Relaxed structures: amorphous Si60Al28Mg6P6 oxide

A learned potential made each cell by melting and quenching, and DFT then relaxed it at 0 K.

A cell of the glass, with its volume free (Al10Mg2O64P2Si21), relaxed in r2SCAN+rVV10:
99
Lattice="11.5908 0 0 0 11.5908 0 0 0 11.5908" pbc="T T T"
O 2.197 2.726 0.001
Si 2.889 4.239 0.04
O 4.493 4.124 0.142
P 0.434 11.428 0.175
O 11.023 10.332 0.3
Si 5.523 2.92 0.427
O 11.513 5.025 0.368
Si 8.409 3.635 0.542
O 8.891 5.195 0.628
O 10.402 7.389 0.561
O 1.839 10.841 0.695
Mg 4.309 11.378 0.727
O 8.452 9.737 0.801
O 6.085 10.987 0.941
O 6.829 3.594 1.222
O 0.195 1.017 1.262
O 4.774 1.8 1.339
O 2.282 4.88 1.409
O 9.274 2.69 1.488
Al 1.606 2.187 1.572
Si 7.163 10.098 1.678
Si 0.688 4.895 1.785
O 1.04 8.49 1.858
O 6.434 8.655 2.009
Si 1.84 9.834 2.051
O 0.395 3.318 2.236
Al 11.209 7.552 2.249
Al 10.624 2.12 2.292
O 3.477 9.764 2.325
O 6.119 6.013 2.423
O 2.723 1.838 2.79
O 0.175 5.997 2.783
Si 4.297 2.136 2.903
Al 6.359 4.412 2.935
Si 6.193 7.469 3.046
O 9.859 8.166 3.11
O 7.655 10.778 3.099
O 4.863 3.578 3.217
O 1.192 10.783 3.175
O 5.028 0.953 3.69
O 4.739 7.8 3.759
O 10.603 1.522 3.858
Si 3.928 9.164 3.858
O 7.623 4.081 4.041
O 7.399 7.504 4.147
Si 8.93 7.933 4.385
O 2.499 9.075 4.612
O 4.81 10.216 4.712
Si 1.364 10.256 4.72
Al 8.064 10.923 4.725
Si 5.203 0.136 5.04
O 8.789 9.366 5.239
O 0 9.65 5.199
Si 10.204 1.562 5.405
O 9.676 6.916 5.388
O 6.763 0.137 5.619
O 9.474 0.072 5.629
Si 7.87 3.744 5.598
O 1.87 11.514 5.561
O 9.194 2.758 5.726
O 2.445 2.498 6.065
Al 10.226 10.051 6.094
O 6.616 2.979 6.238
O 4.631 0.961 6.293
Si 1.509 1.24 6.447
O 11.493 1.495 6.384
O 8.123 5.094 6.476
Si 9.232 6.228 6.786
Al 6.328 1.485 7.004
Al 3.546 2.075 7.403
O 10.526 5.468 7.399
O 10.376 9.49 7.676
O 2.587 5.579 7.814
O 8.676 7.411 7.76
O 2.171 0.932 7.932
O 7.727 1.181 8.105
O 5.08 1.785 8.387
O 7.963 9.957 8.379
Si 9.158 8.808 8.469
O 10.015 3.134 8.646
Si 10.714 4.572 8.726
O 2.96 3.218 8.796
P 2.23 4.609 8.826
O 0.712 4.208 8.939
Si 7.776 11.38 9.102
Al 8.871 2.085 9.386
O 6.234 11.349 9.624
Si 5.244 1.017 9.825
Mg 2.18 1.498 9.819
O 10.176 5.584 9.914
O 8.958 0.41 10.01
O 9.525 8.562 9.988
O 2.515 5.102 10.321
O 0.646 0.487 10.46
O 3.855 0.581 10.507
O 8.33 3.142 10.645
O 5.992 2.147 10.72
Si 10.198 5.859 11.496
Al 9.754 9.064 11.583

A cell of the glass, with its volume free (Al10Mg2O64P2Si21), relaxed in r2SCAN+rVV10:
99
Lattice="11.0536 0 0 0 11.0536 0 0 0 11.0536" pbc="T T T"
O 8.42 4.466 0.017
O 6.444 2.122 0.165
O 10.665 8.516 0.212
O 9.816 1.832 0.261
O 2.915 4.166 0.274
Al 1.076 9.517 0.45
O 3.997 6.695 0.608
Si 4.173 5.075 0.681
Mg 6.815 4.091 1.144
Mg 10.024 5.072 1.182
Si 6.496 1.293 1.6
O 9.182 6.84 1.623
O 7.114 10.874 1.676
Al 9.363 2.156 1.914
Al 10.459 8.094 1.947
O 4.902 1.279 2.018
O 4.913 4.454 1.975
O 7.149 7.989 2.131
O 0.834 9.442 2.154
O 7.582 2.33 2.262
O 7.333 5.414 2.408
O 0.437 6.802 2.48
O 10.129 0.8 2.641
O 10.11 3.595 2.615
P 7.952 6.747 2.59
Al 7.48 9.562 2.732
O 9.362 9.344 2.894
O 2.787 5.675 2.978
Si 3.851 1.476 3.25
O 2.464 0.549 3.37
Al 3.912 4.461 3.438
Al 1.936 9.858 3.414
O 3.202 2.889 3.474
Si 1.385 6.133 3.575
O 3.409 9.068 3.582
Si 10.07 10.657 3.644
O 5.685 7.062 3.936
O 8.516 6.912 4.011
O 6.227 9.782 4.074
Si 10.57 3.738 4.228
O 0.661 4.881 4.283
Al 4.792 8.475 4.354
O 0.471 10.5 4.43
O 4.814 1.103 4.503
O 1.666 7.261 4.747
Al 1.345 1.058 4.821
O 0.234 2.355 4.756
O 8.908 10.948 4.752
O 4.695 4.743 4.942
O 9.269 4.247 5.023
Si 5.626 10.941 5.092
Si 5.496 6.087 5.212
Al 8.554 5.793 5.426
O 4.254 7.269 5.807
O 4.568 9.942 5.847
O 6.733 0.526 6.04
O 6.873 5.873 5.985
O 2.332 0.416 6.136
Si 2.598 7.329 6.052
Si 8.327 0.378 6.151
O 9.638 6.567 6.566
O 2.352 8.822 6.647
O 8.97 1.714 6.726
Si 3.144 10.224 6.715
O 2.238 6.098 7.009
O 8.56 10.182 7.193
Si 9.511 7.183 8.006
O 7.957 7.923 8.019
O 4.427 5.164 8.209
O 6.33 9.726 8.165
O 3.724 10.392 8.218
Si 9.039 2.058 8.313
P 7.817 9.404 8.299
Si 2.857 5.599 8.408
O 10.478 8.4 8.455
O 9.262 3.598 8.634
O 10.326 1.232 8.832
O 7.074 4.902 8.77
O 7.651 1.451 8.943
O 5.412 2.811 8.905
O 1.985 4.368 8.949
Si 5.572 4.432 9.068
Si 4.996 9.989 9.118
O 9.376 6.132 9.225
O 2.855 6.912 9.363
Si 8.542 4.776 9.503
O 8.437 9.793 9.641
Si 6.228 1.656 9.682
Al 10.163 9.381 9.843
O 5.419 0.272 9.898
O 4.832 8.631 9.953
Si 10.971 1.351 10.328
O 1.262 2.252 10.397
Si 1.544 3.895 10.465
Si 3.548 7.776 10.544
O 0.278 10.752 10.463
O 5.403 4.768 10.66
O 0.324 4.685 11.026
O 2.582 8.939 11.048

A cell of the glass, with its volume free (Al10Mg2O64P2Si21), relaxed in r2SCAN+rVV10:
99
Lattice="11.2129 0 0 0 11.2129 0 0 0 11.2129" pbc="T T T"
Si 6.437 0.646 0.115
O 0.101 8.847 0.168
Al 3.492 5.491 0.64
O 2.062 6.515 0.687
P 10.042 8.314 0.724
O 7.782 1.092 0.896
Si 6.657 6.317 1.026
Si 10.756 3.401 1.136
O 5.501 11.062 1.173
Si 2.394 2.629 1.336
O 10.729 4.983 1.27
O 6.558 7.889 1.301
O 5.144 5.673 1.452
O 9.045 9.194 1.468
O 3.453 3.885 1.613
O 9.37 2.923 1.801
O 6.613 3.22 1.812
O 0.892 2.871 1.91
O 10.522 7.315 1.903
O 3.017 1.312 1.995
Si 7.895 2.273 1.993
O 7.912 5.844 1.973
Al 1.155 7.009 2.111
Al 5.188 4.06 2.27
Al 9.598 5.775 2.271
Al 7.669 8.573 2.427
O 1.721 8.533 2.646
Si 5.412 10.522 2.676
O 4.299 9.332 2.775
O 6.843 9.951 3.188
O 1.309 5.872 3.402
Si 3.258 0.887 3.536
O 7.945 1.66 3.491
Si 2.835 9.245 3.472
O 4.854 0.546 3.629
O 5.17 4.284 3.935
O 2.448 10.753 3.919
O 10.015 5.602 4.038
O 8.215 7.932 4.019
O 2.734 2.093 4.466
O 0.231 1.102 4.584
Si 0.406 5.287 4.566
O 0.632 3.714 4.81
O 3.023 8.382 4.897
Mg 7.851 9.671 4.921
O 7.41 5.343 5.044
Al 8.669 6.489 4.969
Si 7.696 1.708 5.081
Si 1.233 2.253 5.089
Si 6.168 4.346 5.179
O 7.041 0.235 5.421
O 6.662 2.829 5.543
Al 10.259 0.558 5.685
O 4.785 9.87 5.755
O 9.541 10.124 5.781
O 9.073 1.758 5.895
O 0.677 5.985 6.012
P 3.989 8.603 6.06
O 4.83 7.325 6.193
O 5.257 4.765 6.43
O 9.533 6.988 6.392
Al 5.869 11.028 6.575
O 1.41 1.977 6.694
O 0.342 8.565 6.698
Si 11.063 7.003 6.946
Si 10.363 9.583 7.123
O 11.121 11.124 7.228
Si 4.752 6.014 7.256
O 3.245 8.715 7.369
O 6.589 9.819 7.646
Si 1.232 0.799 7.767
O 3.251 5.643 7.758
O 2.513 11.077 7.941
O 5.704 0.871 8.037
O 9.516 9.034 8.353
O 3.96 3.104 8.495
O 5.728 6.349 8.473
O 11.073 6.83 8.593
O 8.299 6.1 8.696
Si 3.057 9.723 8.693
O 6.674 3.87 8.891
Si 3.126 4.419 8.873
Si 5.99 10.598 8.92
Al 5.532 2.54 8.98
O 1.526 4.029 9.032
O 0.735 1.431 9.132
Al 9.384 7.376 9.063
Si 6.922 5.438 9.177
O 4.517 10.059 9.3
O 2.117 8.968 9.645
Si 1.039 2.779 9.942
O 3.675 5.069 10.233
O 6.925 10.771 10.195
Mg 1.172 7.517 10.26
O 5.634 1.791 10.559
O 10.899 3.035 10.781
O 6.814 5.758 10.766
O 9.328 7.484 10.857
O 2.268 2.463 10.96

A cell of the glass, with its volume free (Al10Mg2O64P2Si21), relaxed in r2SCAN+rVV10:
99
Lattice="11.3501 0 0 0 11.3501 0 0 0 11.3501" pbc="T T T"
O 3.423 0.498 0.176
O 5.57 2.058 0.32
Si 11.091 8.439 0.326
O 7.514 10.936 0.334
O 4.928 6.817 0.443
O 7.409 7.098 0.357
O 6.987 4.34 0.517
Si 6.055 7.891 0.81
Si 3.819 5.763 0.868
O 4.41 4.282 1.004
O 0.442 9.741 1.039
Si 5.815 3.458 1.119
O 10.249 4.912 1.222
Al 9.001 6.438 1.162
O 10.012 0.153 1.319
O 10.201 7.668 1.362
O 1.105 0.6 1.648
Si 2.745 0.743 1.641
Al 8.305 0.037 1.764
P 11.309 10.951 1.86
O 3.021 2.214 2.148
O 6.192 8.338 2.34
O 3.443 6.289 2.4
O 7.626 1.351 2.532
O 1.453 4.952 2.491
Al 11.094 4.647 2.718
O 3.366 11.009 2.685
O 5.778 3.165 2.774
O 8.454 6.419 2.822
O 8.186 10.027 3.09
Al 4.068 2.859 3.315
O 11.047 3.072 3.339
O 11.108 10.556 3.31
P 2.572 5.455 3.388
Si 6.759 9.249 3.533
Al 6.601 1.805 3.78
O 5.743 10.482 3.767
O 3.423 4.321 3.967
O 10.696 5.9 4.017
Si 4.292 11.145 4.007
Si 9.3 6.81 4.126
O 4.755 1.398 4.165
Al 9.666 10.01 4.207
O 9.767 8.321 4.442
O 2.065 6.32 4.515
Si 11.267 2.874 4.92
O 6.848 8.347 4.851
O 1.07 1.721 5.178
O 3.546 10.476 5.239
O 7.333 1.65 5.314
Al 0.565 5.872 5.394
O 8.432 6.331 5.429
O 9.803 2.486 5.469
O 9.474 11.219 5.466
O 0.505 4.189 5.657
Si 8.762 1.354 5.976
Si 7.173 7.194 5.98
O 5.946 6.221 6.352
Si 1.497 1.464 6.739
O 0.404 6.995 6.661
Si 2.929 10.19 6.73
O 1.587 11.141 6.827
O 2.473 8.647 6.907
O 2.907 2.139 7.077
Mg 10.592 0.02 7.22
O 6.889 10.558 7.202
O 7.56 7.982 7.333
O 5.465 1.722 7.537
O 8.954 1.234 7.569
O 0.257 1.792 7.655
Si 1.298 7.824 7.687
O 4.412 4.158 7.759
Al 5.592 5.362 7.782
O 4.046 10.588 7.791
Al 5.558 0.054 7.897
Si 7.797 9.456 7.917
O 9.424 9.65 7.911
Si 4.186 2.588 7.959
O 0.446 8.945 8.485
O 1.928 6.804 8.81
Mg 10.221 1.827 9.042
O 6.425 5.608 9.21
Si 10.535 9.706 9.151
O 10.775 11.259 9.287
O 3.917 2.188 9.547
O 7.362 9.505 9.477
O 5.58 0.104 9.884
O 0.263 5.261 10.262
Si 1.456 6.339 10.288
O 10.024 3.139 10.394
O 10.107 8.928 10.487
Si 6.569 10.283 10.622
Si 4.579 1.26 10.671
Al 7.283 5.577 10.651
O 9.048 5.679 10.706
Si 10.279 4.588 10.912
O 2.687 5.701 11.107
O 1.017 7.65 11.122
O 5.611 9.188 11.309

A cell of the glass, with its volume free (Al9Mg2O65P3Si21), relaxed in r2SCAN+rVV10:
100
Lattice="11.1347 0 0 0 11.1347 0 0 0 11.1347" pbc="T T T"
O 1.8 8.943 0.137
O 2.305 0.185 0.274
O 3.19 3.047 0.339
Si 9.145 8.836 0.303
Si 7.51 2.877 0.369
O 10.252 4.716 0.561
O 7.246 4.39 0.929
Al 9.711 6.366 0.935
O 6.426 6.714 0.918
O 9.45 10.26 0.857
O 3.934 5.913 0.996
P 2.272 10.031 1.082
Si 2.313 6.052 1.169
Mg 7.9 0.039 1.422
O 4.989 0.706 1.402
O 7.876 1.882 1.529
O 3.756 9.602 1.504
Si 2.296 3.007 1.648
O 8.614 7.8 1.553
O 0.757 2.549 1.741
O 1.803 4.666 1.896
Si 5.239 6.118 1.91
Al 11.075 4.109 1.993
O 6.483 9.732 1.988
Si 4.999 10.435 2.204
O 1.989 7.2 2.251
O 1.479 10.22 2.328
Al 7.038 8.09 2.356
O 10.741 6.154 2.459
O 5.476 4.76 2.735
O 5.454 7.369 2.918
O 3.153 2.566 2.971
Si 0.755 6.984 3.326
O 9.988 3.751 3.381
O 4.888 10.674 3.78
O 0.275 8.374 3.899
O 7.591 3.642 4.088
Al 1.073 9.922 4.058
Si 6.081 4.319 4.196
O 7.322 8.083 4.231
P 9.036 3.243 4.412
O 1.378 5.98 4.443
O 0.082 0.147 4.51
O 9.041 1.713 4.504
Si 3.525 2.679 4.538
O 8.82 10.209 4.496
O 5.052 3.22 4.739
Al 5.704 7.244 4.73
O 2.603 9.978 4.847
O 3.946 7.493 4.851
Si 9.752 0.309 5.045
O 6.213 5.629 5.075
Si 3.899 10.826 5.083
O 2.459 3.682 5.248
O 3.531 1.256 5.289
Si 8.284 8.902 5.314
Si 1.888 5.122 5.699
O 9.396 3.832 5.801
O 9.373 8.007 6.082
Si 3.776 7.276 6.416
O 7.255 9.49 6.423
O 4.763 10.306 6.376
O 9.578 0.388 6.649
O 0.552 5.008 6.605
O 3.047 5.837 6.615
O 0.775 9.215 6.565
O 5.444 7.694 6.703
Si 10.422 4.142 7.079
Si 5.802 9.296 7.079
Al 10.534 8.432 7.303
O 11.072 2.655 7.428
O 3.145 8.278 7.479
Si 1.777 9.051 7.816
Si 9.512 11.067 8.189
O 9.698 4.804 8.317
O 9.867 9.539 8.434
O 0.77 7.93 8.63
O 5.958 9.516 8.672
O 2.142 10.266 8.741
O 8.011 0.084 8.762
O 1.752 1.773 8.925
P 0.293 2.145 8.862
O 10.554 0.874 9.048
Si 7.156 10.119 9.585
Al 2.64 0.468 9.692
O 4.329 0.804 9.779
O 11.113 3.2 9.865
O 5.857 5.227 9.95
Al 9.642 4.281 10.033
O 8.431 3.046 10.212
O 7.954 8.894 10.306
Al 0.897 7.759 10.385
Mg 4.602 3.933 10.588
O 8.551 5.984 10.562
O 6.584 11.034 10.809
O 5.968 2.486 10.893
Si 7.031 5.582 10.938
O 1.628 6.27 10.88
Si 5.349 0.984 10.972
O 10.395 7.794 11.073

A cell of the glass, with its volume free (Al10Mg2O64P2Si21), relaxed in r2SCAN+rVV10:
99
Lattice="11.0713 0 0 0 11.0713 0 0 0 11.0713" pbc="T T T"
Al 2.054 5.473 0.021
O 1.106 6.892 0.123
Si 10.835 7.675 0.158
O 1.522 3.727 0.323
O 0.162 9.206 0.67
O 4.526 3.46 0.836
Al 4.303 9.61 0.791
Si 4.239 5.066 0.928
O 6.063 10.076 0.944
Al 10.044 10.572 0.875
P 7.282 9.193 1.049
O 9.801 7.132 1.267
O 4.402 8.039 1.497
O 8.54 9.916 1.541
O 5.552 5.744 1.638
O 2.846 5.313 1.789
O 2.992 10.162 1.873
O 0.228 0.114 2.014
Si 5.131 2.595 2.043
O 6.756 2.873 1.959
O 8.605 4.949 1.957
O 6.976 7.974 1.962
Al 1.337 9.678 1.988
O 4.617 1.103 2.092
Mg 1.526 3.938 2.331
Si 5.488 7.227 2.301
Si 9.569 6.137 2.477
Si 7.669 3.929 2.759
O 10.979 5.41 2.951
Al 3.707 0.115 3.225
O 0.261 2.59 3.231
Si 0.597 1 3.382
O 4.592 3.298 3.447
O 1.005 8.765 3.396
O 2.133 0.744 3.722
O 8.605 2.953 3.714
O 9.005 6.971 3.73
O 6.769 4.767 3.82
O 5.279 7.159 3.909
O 7.349 0.666 3.984
O 4.777 10.436 4.342
O 10.56 0.668 4.499
O 1.681 4.342 4.455
Si 0.362 5.292 4.542
O 7.508 9.114 4.496
Si 5.55 3.957 4.572
Si 7.661 1.998 4.78
Al 10.252 2.553 4.801
Si 8.691 8.131 4.821
Al 6.431 10.468 4.785
Si 0.534 8.413 4.872
O 0.48 6.791 5.101
O 10.076 9.041 5.079
O 6.353 2.771 5.326
O 10.255 4.429 5.334
O 4.716 5.018 5.431
Si 4.868 6.642 5.392
O 8.874 1.921 5.84
O 3.442 7.243 5.837
Mg 9.322 10.984 5.841
Al 2.01 3.37 5.939
O 1.473 8.944 6.079
O 0.506 2.37 6.227
O 8.557 7.439 6.254
O 3.37 2.472 6.417
O 7.06 10.964 6.428
O 5.987 7.014 6.5
O 1.754 4.785 6.936
Si 2.576 8.076 6.909
Al 9.529 4.63 7.048
O 7.875 5.1 7.021
Si 7.439 6.632 7.102
O 10.16 0.559 7.731
Si 10.901 2.078 7.746
O 10.684 5.817 7.728
O 5.509 1.731 7.771
O 3.5 8.937 7.846
Si 6.47 0.441 7.855
Si 3.886 1.937 7.863
O 1.755 7.056 7.93
O 9.826 3.228 7.974
P 1.103 5.661 7.972
O 3.317 0.423 8.163
O 8.821 9.595 8.523
O 5.641 10.291 8.541
O 7.607 7.201 8.617
O 7.738 0.849 8.799
Si 4.026 10.167 8.756
O 0.885 2.068 8.921
Si 9.137 0.073 8.954
O 3.434 2.905 9.06
O 1.393 4.995 9.322
Si 8.502 8.267 9.389
Al 1.885 3.186 9.765
O 9.96 7.76 9.879
O 3.715 9.875 10.289
O 9.756 0.199 10.42
O 3.741 5.606 10.574
O 7.608 8.639 10.714
